Relaxed structures from a DFT study of CH2CHNH2 adsorbed on Ni/Si-terminated NiSi(010) (axes b < a < c)

They can include metastable forms and reference structures, such as a clean host or a free molecule. Learned potentials proposed many of the starting structures, and made any amorphous part.

A slab (C2H5NNi40Si40), relaxed in rev-vdW-DF2 with the first 32 atoms held:
88
Lattice="11.2008 0 0 -5.6004 10.3126 0 0 0 22.5" pbc="T T F"
Ni 1.742 0.04 6
Ni 7.342 0.04 6
Si -0.473 0.931 6
Si 5.128 0.931 6
Ni 1.058 2.618 6
Ni 6.659 2.618 6
Si 3.273 3.509 6
Si 8.873 3.509 6
Ni 1.742 5.196 6
Ni 7.343 5.196 6
Si -0.473 6.087 6
Si 5.128 6.087 6
Ni 1.058 7.774 6
Ni 6.659 7.774 6
Si -2.328 8.666 6
Si 3.273 8.666 6
Si 2.328 1.647 7.682
Si 7.928 1.647 7.682
Ni -1.058 2.538 7.682
Ni 4.542 2.538 7.682
Si 0.473 4.225 7.682
Si 6.073 4.225 7.682
Ni -1.742 5.117 7.682
Ni 3.858 5.117 7.682
Si -3.273 6.803 7.682
Si 2.328 6.803 7.682
Ni -1.058 7.695 7.682
Ni 4.542 7.695 7.682
Si 0.473 9.382 7.682
Si 6.073 9.382 7.682
Ni -1.742 10.273 7.682
Ni 3.858 10.273 7.682
Ni 1.754 0.049 9.341
Si -0.436 0.931 9.327
Si 8.845 3.518 9.314
Ni 1.767 5.196 9.335
Si -0.453 6.101 9.336
Si 5.152 6.105 9.344
Si -2.336 8.668 9.343
Si 3.26 8.677 9.347
Ni 7.325 0.051 9.396
Si 5.113 0.94 9.361
Ni 1.074 2.629 9.352
Ni 6.635 2.624 9.357
Si 3.288 3.482 9.377
Ni 7.341 5.208 9.351
Ni 1.057 7.793 9.369
Ni 6.674 7.803 9.404
Si 7.959 1.685 11.009
Ni -1.07 2.556 10.952
Si 0.459 4.238 10.988
Si 6.057 4.185 11.038
Ni -1.727 5.1 10.978
Ni 3.888 5.112 10.999
Si 2.384 6.793 11.002
Ni -1.087 7.689 11.022
Ni 4.552 7.724 11.015
Ni -1.752 10.251 11.029
Ni 3.881 10.303 10.984
Si 2.307 1.603 11.068
Ni 4.502 2.496 11.129
Si -3.236 6.784 11.056
Si 0.403 9.393 11.061
Si -5.113 9.452 11.084
Ni 7.351 0.101 12.495
Ni 1.02 2.701 12.538
Ni 1.734 5.242 12.539
Ni 1.084 7.784 12.5
Ni 6.664 7.81 12.52
Si -0.471 0.988 12.65
Ni 6.687 2.631 12.579
Ni 7.357 5.188 12.555
Si -0.387 6.051 12.598
Si 5.233 6.067 12.624
Si 3.181 8.673 12.606
Ni 1.678 0.138 12.747
Si 8.842 3.458 12.684
Si 3.186 3.555 12.659
Si -2.424 8.669 12.706
Si 5.179 0.889 12.767
H -0.448 8.588 14.336
C -1.452 9.037 14.34
C 4.215 0.249 14.365
N 2.794 0.707 14.384
H 2.738 1.734 14.436
H 2.328 0.341 15.226
H -1.993 8.646 15.222
H 4.748 0.623 15.26

A slab (C2H5NNi40Si40), relaxed in rev-vdW-DF2 with the first 32 atoms held:
88
Lattice="11.2008 0 0 -5.6004 10.3126 0 0 0 22.5" pbc="T T F"
Ni 1.742 0.04 6
Ni 7.342 0.04 6
Si -0.473 0.931 6
Si 5.128 0.931 6
Ni 1.058 2.618 6
Ni 6.659 2.618 6
Si 3.273 3.509 6
Si 8.873 3.509 6
Ni 1.742 5.196 6
Ni 7.343 5.196 6
Si -0.473 6.087 6
Si 5.128 6.087 6
Ni 1.058 7.774 6
Ni 6.659 7.774 6
Si -2.328 8.666 6
Si 3.273 8.666 6
Si 2.328 1.647 7.682
Si 7.928 1.647 7.682
Ni -1.058 2.538 7.682
Ni 4.542 2.538 7.682
Si 0.473 4.225 7.682
Si 6.073 4.225 7.682
Ni -1.742 5.117 7.682
Ni 3.858 5.117 7.682
Si -3.273 6.803 7.682
Si 2.328 6.803 7.682
Ni -1.058 7.695 7.682
Ni 4.542 7.695 7.682
Si 0.473 9.382 7.682
Si 6.073 9.382 7.682
Ni -1.742 10.273 7.682
Ni 3.858 10.273 7.682
Si 5.159 0.964 9.308
Ni 1.036 2.619 9.336
Si -0.43 6.077 9.322
Ni 6.629 7.786 9.332
Si -2.391 8.676 9.295
Ni 7.376 0.047 9.352
Ni 1.715 0.054 9.365
Si 10.711 0.9 9.387
Ni 6.668 2.637 9.359
Si 3.262 3.529 9.352
Si 8.862 3.508 9.352
Ni 1.757 5.211 9.377
Ni 7.324 5.211 9.404
Si 5.116 6.092 9.367
Ni 1.089 7.791 9.369
Si 3.301 8.676 9.371
Ni -1.071 7.712 10.868
Ni -1.743 10.31 10.908
Si 7.959 1.595 11.044
Si 2.319 1.672 11.012
Ni -1.07 2.504 11.032
Ni 4.503 2.539 11.011
Si 0.434 4.194 11.017
Ni -1.737 5.128 10.975
Si -3.24 6.879 11.027
Si 0.418 9.432 10.959
Si 6.025 4.207 11.051
Ni 3.877 5.142 11.091
Si 2.351 6.828 11.079
Ni 4.539 7.686 11.07
Si 6.13 9.302 11.112
Ni 3.913 10.225 11.162
Ni 6.636 2.604 12.533
Ni 1.689 5.225 12.53
Ni 7.371 5.238 12.46
Ni 0.923 7.855 12.465
Ni 7.265 0.048 12.555
Ni 1.849 0.088 12.564
Ni 1.065 2.66 12.586
Si 8.762 3.479 12.615
Si -0.437 6.076 12.599
Si -2.178 8.71 12.635
Si -0.31 0.901 12.684
Si 5.122 0.873 12.674
Si 3.174 3.506 12.658
Si 5.268 6.146 12.698
Ni 6.891 7.847 12.741
Si 3.126 8.604 12.753
C 3.632 7.808 14.449
C 4.836 6.878 14.469
N 6.092 7.693 14.61
H 2.731 7.233 14.717
H 5.912 8.589 15.078
H 6.796 7.188 15.154
H 3.729 8.598 15.22
H 4.755 6.144 15.288
